Relaxed surfaces of MgZrO3 (R-3)

Miller indices refer to the conventional cell with roughly a = 5.4 Å, c = 14.2 Å. A slab's termination, or an adsorbate's site, needn't be the most stable one. Unless it was free, the lattice is the bulk crystal's, which may come from another functional.

A (0001) slab (6 Mg, 18 O and 6 Zr atoms), relaxed in r2SCAN+rVV10:
30
Lattice="5.3203 0 0 -2.6601 4.6075 0 0 0 28.4619" pbc="T T F"
Mg 0 0 8.103
O 1.863 0.091 8.389
O 4.309 1.568 8.389
O 1.808 2.948 8.389
Zr 0 3.072 9.234
Zr 2.66 1.536 9.769
O 0.83 1.673 10.692
O -1.627 3.053 10.692
O 0.797 4.49 10.692
Mg 0 0 11.628
Mg 0 3.072 12.199
O -0.793 1.377 13.081
O 1.864 3.233 13.081
O -1.072 4.605 13.081
Zr 2.66 1.536 13.839
Zr 0 0 14.623
O 3.453 0.159 15.381
O 1.072 1.538 15.381
O 3.456 2.911 15.381
Mg 0 3.072 16.263
Mg 2.66 1.536 16.834
O -0.797 1.653 17.77
O 1.627 3.091 17.77
O -0.83 4.471 17.77
Zr 0 0 18.693
Zr 0 3.072 19.228
O 0.797 1.444 20.073
O -1.808 3.195 20.073
O 1.011 4.575 20.073
Mg 2.66 1.536 20.359

A (10-14) slab (8 Mg, 24 O and 8 Zr atoms), relaxed in r2SCAN+rVV10:
40
Lattice="5.3203 0 0 0 7.7253 0 0 0 26.1456" pbc="T T F"
O 1.05 6.206 7.555
O 1.908 3.364 8.414
O 3.398 7.398 8.351
Zr 2.468 5.278 8.603
Mg 2.526 1.433 8.824
Zr 5.201 6.898 8.959
Mg 0.101 3.135 9.287
O 4.437 4.906 9.273
O 0.674 1.057 9.418
O 3.737 2.16 10.277
O 1.559 5.922 10.252
O 4.516 7.064 11.123
O 0.771 3.236 11.196
Zr 5.302 1.151 11.48
Mg 5.314 5.148 11.479
Zr 2.657 2.874 11.848
Mg 2.644 6.659 11.884
O 1.854 0.838 12.175
O 3.444 4.689 12.25
O 4.233 1.904 13.036
O 1.087 5.821 13.109
O 1.877 3.036 13.896
O 3.466 6.888 13.97
Mg 2.676 1.066 14.261
Zr 2.663 4.851 14.298
Mg 0.006 2.577 14.666
Zr 0.018 6.574 14.666
O 4.549 4.489 14.949
O 0.804 0.661 15.023
O 3.761 1.804 15.894
O 1.583 5.565 15.869
O 4.646 6.669 16.728
O 0.883 2.819 16.873
Mg 5.219 4.59 16.858
Zr 0.119 0.827 17.186
Mg 2.794 6.292 17.322
Zr 2.852 2.447 17.543
O 3.412 4.361 17.732
O 1.922 0.327 17.795
O 4.271 1.519 18.591

A (01-15) slab (10 Mg, 30 O and 10 Zr atoms), relaxed in r2SCAN+rVV10:
50
Lattice="5.3203 0 0 2.6601 8.9949 0 0 0 26.7355" pbc="T T F"
O 7.711 8.506 7.375
O 0.956 3.011 7.8
Mg 5.465 4.719 8.126
Zr 5.281 1.32 8.199
O 4.509 6.436 8.441
O 3.511 1.826 8.782
Zr 2.761 7.285 8.89
O 1.699 5.496 9.056
Mg 2.577 3.566 9.223
O 0.843 0.253 9.66
O 4.53 4.247 9.875
Mg 2.705 0.785 10.33
O 6.436 8.014 10.253
Zr 5.357 6.326 10.43
O 1.81 2.726 10.888
O 3.524 6.874 11.019
Zr 5.281 3.308 11.493
O 4.257 1.565 11.618
Mg 2.692 8.775 11.579
O 6.112 5.271 11.996
O 1.897 0.372 12.294
Mg 2.672 5.861 12.662
O 3.71 4.076 12.776
Zr 2.63 2.351 12.89
O 7.185 7.774 13.214
O 6.116 2.927 13.521
Zr 5.351 8.35 13.845
O 4.27 6.625 13.96
Mg 5.308 4.84 14.074
O 3.423 1.334 14.441
O 1.868 5.43 14.739
O 1.063 0.141 15.117
Mg 5.289 1.926 15.157
Zr 2.7 7.393 15.243
O 4.457 3.827 15.716
O 6.17 7.975 15.848
Zr 2.623 4.375 16.306
Mg 2.616 0.921 16.406
O 1.545 2.687 16.482
O 3.45 6.454 16.86
O 4.477 1.453 17.075
Mg 5.403 7.135 17.512
O 6.282 5.205 17.68
Zr 5.219 3.416 17.846
O 4.469 8.875 17.954
O 3.471 4.265 18.295
Zr 5.36 0.386 18.537
Mg 2.516 5.982 18.609
O 7.025 7.69 18.935
O 5.59 2.195 19.361

A (0001) slab (10 Mg, 30 O and 10 Zr atoms), relaxed in r2SCAN+rVV10 with the first 20 atoms held:
50
Lattice="5.3203 0 0 -2.6601 4.6075 0 0 0 37.8297" pbc="T T F"
Zr 0 0 14.595
O 3.465 0.161 15.391
O 1.067 1.527 15.391
O 3.449 2.92 15.391
Mg 0 3.072 16.278
Mg 2.66 1.536 16.868
O -0.788 1.687 17.755
O 1.593 3.081 17.755
O -0.804 4.447 17.755
Zr 0 0 18.551
Zr 0 3.072 19.278
O 0.788 1.384 20.075
O -1.856 3.233 20.075
O 1.067 4.598 20.075
Mg 2.66 1.536 20.962
Mg 0 0 21.552
O 1.872 0.152 22.439
O 4.253 1.545 22.439
O 1.856 2.911 22.439
Zr 0 3.072 23.235
Mg 0 0 8.089
O 1.862 0.093 8.382
O 4.309 1.566 8.382
O 1.81 2.948 8.382
Zr 0 3.072 9.223
Zr 2.66 1.536 9.765
O 0.828 1.673 10.684
O -1.625 3.054 10.684
O 0.798 4.488 10.684
Mg 0 0 11.614
Mg 0 3.072 12.188
O 1.594 0.004 13.073
O 4.52 1.378 13.073
O 1.866 3.225 13.073
Zr 2.66 1.536 13.859
Zr 2.66 1.536 23.971
O 0.8 1.693 24.757
O -1.594 3.068 24.757
O 0.794 4.454 24.757
Mg 0 0 25.642
Mg 0 3.072 26.216
O 1.625 0.017 27.146
O 4.493 1.399 27.146
O 1.863 3.191 27.146
Zr 2.66 1.536 28.065
Zr 0 0 28.606
O 3.511 0.123 29.447
O 1.011 1.506 29.447
O 3.458 2.979 29.447
Mg 0 3.072 29.741
